Relaxed crystal structures

TlIn3S5 (C2/m), relaxed in HSE06:
{"group": "C2/m", "cell": {"a": 20.737, "b": 3.869, "c": 12.89, "beta": 121.33}, "sites": [["Tl", "4i", 0.2349, 0, 0.2916], ["In", "2a", 0, 0, 0], ["In", "2c", 0, 0, 0.5], ["In", "4i", 0.338, 0, 0.0951], ["In", "4i", 0.452, 0, 0.6906], ["S", "4i", 0.075, 0, 0.8947], ["S", "4i", 0.1123, 0, 0.452], ["S", "4i", 0.2364, 0, 0.8702], ["S", "4i", 0.4153, 0, 0.8441], ["S", "4i", 0.4379, 0, 0.3426]]}

TlTaS3 (P63mc), relaxed in HSE06:
{"group": "P6_3mc", "cell": {"a": 7.05, "c": 6.012}, "sites": [["Tl", "2b", "1/3", "2/3", 0.75], ["Ta", "2a", 0, 0, 0.0375], ["S", "6c", 0.1604, 0.8396, 0.2406]]}

TlCu4S3 (P4/mmm), relaxed in HSE06:
{"group": "P4/mmm", "cell": {"a": 3.869, "c": 9.535}, "sites": [["Tl", "1a", 0, 0, 0], ["Cu", "4i", 0, 0.5, 0.342], ["S", "1b", 0, 0, 0.5], ["S", "2h", 0.5, 0.5, 0.2097]]}

TlCu3S2 (P-3m1), relaxed in HSE06:
{"group": "P-3m1", "cell": {"a": 5.351, "c": 5.987}, "sites": [["Tl", "1a", 0, 0, 0], ["Cu", "3f", 0.5, 0, 0.5], ["S", "2d", "1/3", "2/3", 0.2448]]}

TlAg3S2 (P-3m1), relaxed in HSE06:
{"group": "P-3m1", "cell": {"a": 5.906, "c": 5.622}, "sites": [["Tl", "1a", 0, 0, 0], ["Ag", "3f", 0.5, 0, 0.5], ["S", "2d", "1/3", "2/3", 0.2036]]}

TlAg5S3 (P63/mcm), relaxed in HSE06:
{"group": "P6_3/mcm", "cell": {"a": 7.819, "c": 8.071}, "sites": [["Tl", "2b", 0, 0, 0], ["Ag", "4c", "1/3", "2/3", 0.25], ["Ag", "6f", 0.5, 0, 0], ["S", "6g", 0.3338, 0, 0.25]]}

TlCu3S2 (P63/mmc), relaxed in HSE06:
{"group": "P6_3/mmc", "cell": {"a": 5.245, "c": 13.27}, "sites": [["Tl", "2b", 0, 0, 0.25], ["Cu", "6g", 0.5, 0, 0], ["S", "4f", "1/3", "2/3", 0.1177]]}

TlCu3S2 (R-3m), relaxed in HSE06:
{"group": "R-3m", "cell": {"a": 5.42, "c": 18.201}, "sites": [["Tl", "3a", 0, 0, 0], ["Cu", "9d", 0.5, 0, 0.5], ["S", "6c", 0, 0, 0.2495]]}

TlAg3S2 (R-3m), relaxed in HSE06:
{"group": "R-3m", "cell": {"a": 5.933, "c": 18.233}, "sites": [["Tl", "3a", 0, 0, 0], ["Ag", "9d", 0.5, 0, 0.5], ["S", "6c", 0, 0, 0.2578]]}

TlCu3S2 (P63/mmc), relaxed in HSE06:
{"group": "P6_3/mmc", "cell": {"a": 5.329, "c": 13.176}, "sites": [["Tl", "2d", "2/3", "1/3", 0.25], ["Cu", "6g", 0.5, 0, 0], ["S", "4f", "1/3", "2/3", 0.1165]]}
